Relaxed crystal structures

CaFeF6 (C2), relaxed in r2SCAN+U:
{"group": "C2", "cell": {"a": 4.886, "b": 9.231, "c": 4.885, "beta": 91.98}, "sites": [["Ca", "2a", 0, 0, 0], ["Fe", "2b", 0, 0.3194, 0.5], ["F", "4c", 0.1492, 0.1757, 0.2782], ["F", "4c", 0.1493, 0.4619, 0.2748], ["F", "4c", 0.201, 0.8206, 0.2869]]}

CaFeF6 (P21), relaxed in r2SCAN+U:
{"group": "P2_1", "cell": {"a": 4.588, "b": 9.127, "c": 4.923, "beta": 94}, "sites": [["Ca", "2a", 0.1638, 0, 0.0012], ["Fe", "2a", 0.2673, 0.3176, 0.464], ["F", "2a", 0.0607, 0.7889, 0.7515], ["F", "2a", 0.1029, 0.4748, 0.6104], ["F", "2a", 0.128, 0.1976, 0.7471], ["F", "2a", 0.3762, 0.4527, 0.1661], ["F", "2a", 0.4042, 0.849, 0.3354], ["F", "2a", 0.4172, 0.1625, 0.3033]]}

CdFeF6 (C2), relaxed in r2SCAN+U:
{"group": "C2", "cell": {"a": 4.901, "b": 8.995, "c": 4.818, "beta": 90.9}, "sites": [["Cd", "2a", 0, 0, 0], ["Fe", "2b", 0, 0.323, 0.5], ["F", "4c", 0.1549, 0.1761, 0.2748], ["F", "4c", 0.1545, 0.47, 0.2727], ["F", "4c", 0.2046, 0.8244, 0.2828]]}

FeF3 (Pm-3m), relaxed in r2SCAN:
{"group": "Pm-3m", "cell": {"a": 3.845}, "sites": [["Fe", "1a", 0, 0, 0], ["F", "3d", 0.5, 0, 0]]}
